Relaxed surfaces of RuFe2Te3Se3 (Pmn21)

Miller indices refer to the conventional cell with roughly a = 11.4 Å, b = 5.0 Å, c = 6.1 Å. A slab's termination, or an adsorbate's site, needn't be the most stable one. Unless it was free, the lattice is the bulk crystal's, which may come from another functional.

A (310) slab (16 Fe, 8 Ru, 24 Se and 24 Te atoms), relaxed in r2SCAN+rVV10:
72
Lattice="6.0694 0 0 0 18.8856 0 0 0 24.8552" pbc="T T F"
Te 5.326 3.478 7.228
Te 5.218 9.684 7.207
Te 5.257 16.018 7.275
Se 3.95 0.28 7.36
Se 3.91 6.628 7.449
Se 3.816 12.963 7.375
Ru 5.996 12.003 7.99
Fe 6 18.296 8.02
Ru 3.115 2.435 8.073
Fe 5.994 5.727 8.069
Fe 3.115 8.701 8.114
Fe 3.119 15.016 8.148
Se 0.853 7.941 8.427
Te 2.222 17.381 8.403
Se 0.799 1.621 8.523
Te 2.215 4.833 8.515
Te 2.257 11.057 8.489
Se 0.85 14.286 8.546
Se 3.867 2.48 10.309
Te 5.228 5.543 10.311
Se 3.82 8.785 10.271
Te 5.247 11.894 10.335
Se 3.889 15.005 10.28
Te 5.284 18.204 10.285
Fe 6.042 1.603 10.884
Ru 6.053 7.887 10.886
Fe 3.035 10.924 10.946
Fe 6.056 14.19 10.892
Ru 3.022 17.223 10.934
Fe 3.021 4.627 10.966
Se 0.82 3.804 11.539
Te 2.22 13.246 11.528
Te 2.199 0.702 11.585
Te 2.261 6.944 11.582
Se 0.84 10.155 11.592
Se 0.762 16.39 11.58
Te 5.233 1.499 13.27
Se 3.796 4.697 13.275
Te 5.255 7.841 13.327
Se 3.874 10.932 13.263
Te 5.295 14.143 13.273
Se 3.855 17.283 13.316
Ru 6.057 3.865 13.922
Fe 0 10.163 13.909
Fe 6.055 16.46 13.889
Fe 3.007 0.599 13.972
Fe 3.021 6.898 13.963
Ru 3.019 13.2 13.969
Te 2.212 9.193 14.52
Te 2.193 15.544 14.544
Se 0.832 18.607 14.546
Te 2.249 2.883 14.57
Se 0.855 6.082 14.576
Se 0.785 12.302 14.584
Se 3.834 0.58 16.332
Se 3.885 6.801 16.309
Te 5.25 16.254 16.34
Te 5.292 10.03 16.366
Se 3.888 13.146 16.428
Te 5.257 3.706 16.452
Fe 0.085 6.072 16.707
Fe 0.08 12.386 16.741
Fe 2.966 2.791 16.835
Fe 2.96 15.36 16.787
Ru 0.08 18.652 16.783
Ru 2.962 9.084 16.865
Se 0.875 14.459 17.407
Se 0.915 1.921 17.495
Se 0.781 8.124 17.48
Te 2.222 5.069 17.58
Te 2.183 11.403 17.649
Te 2.291 17.609 17.628

A (210) slab (12 Fe, 6 Ru, 18 Se and 18 Te atoms), relaxed in r2SCAN+rVV10:
54
Lattice="6.0694 0 0 0 15.1706 0 0 0 25.5007" pbc="T T F"
Te 2.667 2.958 7.232
Se 3.773 13.889 7.363
Te 5.179 10.468 7.753
Fe 2.867 0.723 8.055
Ru 5.955 12.907 8.133
Se 0.763 0.066 8.386
Se 3.902 7.432 8.622
Fe 3.097 9.633 8.827
Te 2.223 12.055 8.762
Te 5.398 4.239 9.008
Se 0.838 8.927 9.255
Fe 5.991 6.659 9.416
Ru 3.095 3.35 9.878
Se 3.941 1.09 9.958
Te 2.224 5.847 10.042
Te 5.231 13.229 10.465
Fe 6.052 0.433 10.624
Se 0.781 2.746 10.753
Se 3.808 10.146 10.918
Fe 3.013 12.392 11.216
Te 2.202 14.77 11.44
Te 5.23 6.932 11.654
Ru 6.045 9.365 11.687
Se 0.822 11.737 11.99
Se 3.861 3.92 12.236
Fe 3.017 6.169 12.465
Te 2.263 8.562 12.532
Te 5.298 0.851 12.969
Fe 6.052 3.243 13.036
Se 0.826 5.492 13.264
Se 3.857 12.846 13.511
Ru 3.01 0.047 13.814
Te 2.195 2.48 13.846
Te 5.236 9.813 14.06
Fe 6.048 12.191 14.284
Se 0.773 14.437 14.582
Se 3.816 6.666 14.748
Fe 3.018 8.979 14.877
Te 2.197 11.354 15.036
Te 5.258 3.565 15.459
Se 0.906 8.323 15.543
Ru 0.06 6.062 15.623
Fe 2.956 2.754 16.085
Se 3.873 0.485 16.246
Te 2.363 5.173 16.493
Te 5.258 12.528 16.739
Fe 0.063 14.95 16.674
Se 0.867 1.981 16.878
Se 3.798 9.346 17.115
Fe 5.902 8.689 17.446
Ru 2.92 11.676 17.368
Te 2.144 14.115 17.748
Se 0.738 10.694 18.137
Te 5.702 6.454 18.269

A (001) slab (8 Fe, 4 Ru, 12 Se and 12 Te atoms), relaxed in r2SCAN+rVV10 with the first 18 atoms held:
36
Lattice="5.0303 0 0 0 11.3548 0 0 0 25.1666" pbc="T T F"
Te 4.85 3.743 10.245
Te 4.85 7.611 10.245
Te 4.897 0 10.29
Fe 1.32 1.886 11.053
Ru 1.311 5.677 11.051
Fe 1.32 9.469 11.053
Se 2.658 0 11.824
Se 2.705 3.739 11.887
Se 2.705 7.616 11.887
Te 0.18 1.934 13.279
Te 0.133 5.677 13.325
Te 0.18 9.421 13.279
Ru 3.719 0 14.086
Fe 3.711 3.791 14.088
Fe 3.711 7.563 14.088
Se 2.326 1.938 14.922
Se 2.372 5.677 14.859
Se 2.326 9.416 14.922
Te 0.095 1.962 7.111
Te 0.011 5.677 7.076
Te 0.095 9.393 7.111
Ru 3.714 0 8.108
Fe 3.708 3.801 8.145
Fe 3.708 7.554 8.145
Se 2.377 5.677 8.781
Se 2.327 1.953 8.861
Se 2.327 9.402 8.861
Te 4.885 0 16.434
Te 4.86 3.735 16.368
Te 4.86 7.619 16.368
Fe 1.429 1.884 17.006
Ru 1.411 5.677 17.034
Fe 1.429 9.471 17.006
Se 2.614 0 17.88
Se 2.68 3.707 17.891
Se 2.68 7.648 17.891

A (011) slab (12 Fe, 6 Ru, 18 Se and 18 Te atoms), relaxed in r2SCAN+rVV10 with the first 18 atoms held:
54
Lattice="7.883 0 0 0 11.3548 0 0 0 25.0679" pbc="T T F"
Se 3.832 1.938 11.088
Se 3.755 5.677 11.083
Se 3.832 9.416 11.088
Ru 2.3 0 11.627
Fe 2.307 3.791 11.622
Fe 2.307 7.563 11.622
Fe 6.169 1.886 11.717
Ru 6.172 5.677 11.71
Fe 6.169 9.469 11.717
Te 0.727 1.934 12.261
Te 0.792 5.677 12.253
Te 0.727 9.421 12.261
Se 5.908 0 13.24
Se 5.927 3.739 13.316
Se 5.927 7.616 13.316
Te 3.294 3.743 13.92
Te 3.294 7.611 13.92
Te 3.299 0 13.985
Se 7.132 1.971 7.288
Se 6.984 5.677 7.294
Se 7.132 9.384 7.288
Ru 5.591 0 7.781
Fe 5.617 3.778 7.844
Fe 5.617 7.577 7.844
Ru 1.416 5.677 8.012
Fe 1.399 1.935 8.084
Fe 1.399 9.42 8.084
Te 3.908 1.94 8.206
Te 3.987 5.677 8.237
Te 3.908 9.415 8.206
Se 1.274 0 9.352
Se 1.288 3.767 9.442
Se 1.288 7.587 9.442
Te 6.479 0 10.099
Te 6.483 3.738 10.073
Te 6.483 7.617 10.073
Se 0.601 1.922 14.93
Se 0.601 9.433 14.93
Se 0.541 5.677 14.992
Ru 6.989 0 15.448
Fe 6.966 3.76 15.465
Fe 6.966 7.595 15.465
Fe 2.896 1.896 15.553
Ru 2.949 5.677 15.64
Fe 2.896 9.459 15.553
Te 5.481 5.677 16.087
Te 5.347 1.915 16.36
Te 5.347 9.44 16.36
Se 2.665 0 17.13
Se 2.598 3.666 17.203
Se 2.598 7.689 17.203
Te 0.145 0 17.789
Te 0.075 3.432 17.777
Te 0.075 7.923 17.777
